Relaxed point defects in ScMo26 (Im-3m)

Each is one defect in a periodic cell, named by the atoms that it adds and removes. Nearby atoms may have rearranged, and its site needn't be the most stable one. Unless it was free, the lattice is the bulk crystal's, which may come from another functional.

Mo in place of one Sc atom (Mo53Sc), relaxed in r2SCAN:
54
Lattice="0 0 -9.4528 0 9.4528 0 9.4528 0 0" pbc="T T T"
Mo 4.726 1.575 -7.878
Mo 1.575 4.726 -7.878
Mo 4.726 4.726 -7.882
Mo 7.878 4.726 -7.878
Mo 4.726 7.878 -7.878
Mo 1.604 1.604 -7.849
Mo 7.849 1.604 -7.849
Mo 1.604 7.849 -7.849
Mo 7.849 7.849 -7.849
Mo 0 0 -6.305
Mo 3.155 0 -6.298
Mo 6.298 0 -6.298
Mo 3.149 3.149 -6.304
Mo 6.304 3.149 -6.304
Mo 0 3.155 -6.298
Mo 0 6.298 -6.298
Mo 3.149 6.304 -6.304
Mo 6.304 6.304 -6.304
Mo 1.575 1.575 -4.726
Mo 4.726 1.571 -4.726
Mo 7.878 1.575 -4.726
Mo 1.571 4.726 -4.726
Mo 4.726 4.726 -4.726
Mo 7.882 4.726 -4.726
Mo 1.575 7.878 -4.726
Mo 4.726 7.882 -4.726
Mo 7.878 7.878 -4.726
Mo 3.155 0 -3.155
Mo 6.298 0 -3.155
Mo 0 3.155 -3.155
Mo 0 6.298 -3.155
Mo 0 0 -3.148
Mo 3.149 3.149 -3.149
Mo 6.304 3.149 -3.149
Mo 3.149 6.304 -3.149
Mo 6.304 6.304 -3.149
Mo 1.604 1.604 -1.604
Mo 4.726 1.575 -1.575
Mo 7.849 1.604 -1.604
Mo 1.575 4.726 -1.575
Mo 4.726 4.726 -1.571
Mo 7.878 4.726 -1.575
Mo 1.604 7.849 -1.604
Mo 7.849 7.849 -1.604
Mo 4.726 7.878 -1.575
Sc 0 0 0
Mo 3.148 0 0
Mo 6.305 0 0
Mo 0 3.148 0
Mo 3.155 3.155 0
Mo 6.298 3.155 0
Mo 0 6.305 0
Mo 3.155 6.298 0
Mo 6.298 6.298 0

One Sc vacancy (Mo52Sc), relaxed in r2SCAN:
53
Lattice="0 0 -9.4528 0 9.4528 0 9.4528 0 0" pbc="T T T"
Mo 3.152 3.152 -9.437
Mo 6.329 6.329 -9.436
Sc 9.322 9.322 -9.322
Mo 1.588 1.588 -7.856
Mo 4.721 1.576 -7.877
Mo 1.576 4.721 -7.877
Mo 4.736 4.736 -7.895
Mo 7.883 4.783 -7.883
Mo 4.783 7.883 -7.883
Mo 7.828 1.636 -7.828
Mo 1.636 7.828 -7.828
Mo 0.02 0.02 -6.271
Mo 3.171 0.007 -6.295
Mo 6.304 3.149 -6.304
Mo 0.007 3.171 -6.295
Mo 3.153 3.153 -6.304
Mo 3.149 6.304 -6.304
Mo 6.307 6.307 -6.307
Mo 9.436 6.329 -6.329
Mo 6.329 9.436 -6.329
Mo 7.883 7.883 -4.783
Mo 1.574 1.574 -4.727
Mo 4.731 1.577 -4.731
Mo 7.877 1.576 -4.721
Mo 1.577 4.731 -4.731
Mo 4.738 4.738 -4.738
Mo 7.895 4.736 -4.736
Mo 1.576 7.877 -4.721
Mo 4.736 7.895 -4.736
Mo 6.295 0.007 -3.171
Mo 6.304 3.153 -3.153
Mo 9.437 3.152 -3.152
Mo 0.007 6.295 -3.171
Mo 3.153 6.304 -3.153
Mo 3.152 9.437 -3.152
Mo 0 0 -3.115
Mo 3.141 3.141 -3.141
Mo 6.304 6.304 -3.149
Mo 1.588 1.588 -1.588
Mo 4.727 1.574 -1.574
Mo 7.856 1.588 -1.588
Mo 1.574 4.727 -1.574
Mo 4.731 4.731 -1.577
Mo 7.877 4.721 -1.576
Mo 7.828 7.828 -1.636
Mo 1.588 7.856 -1.588
Mo 4.721 7.877 -1.576
Mo 3.115 0 0
Mo 6.271 0.02 -0.02
Mo 0 3.115 0
Mo 6.295 3.171 -0.007
Mo 0.02 6.271 -0.02
Mo 3.171 6.295 -0.007
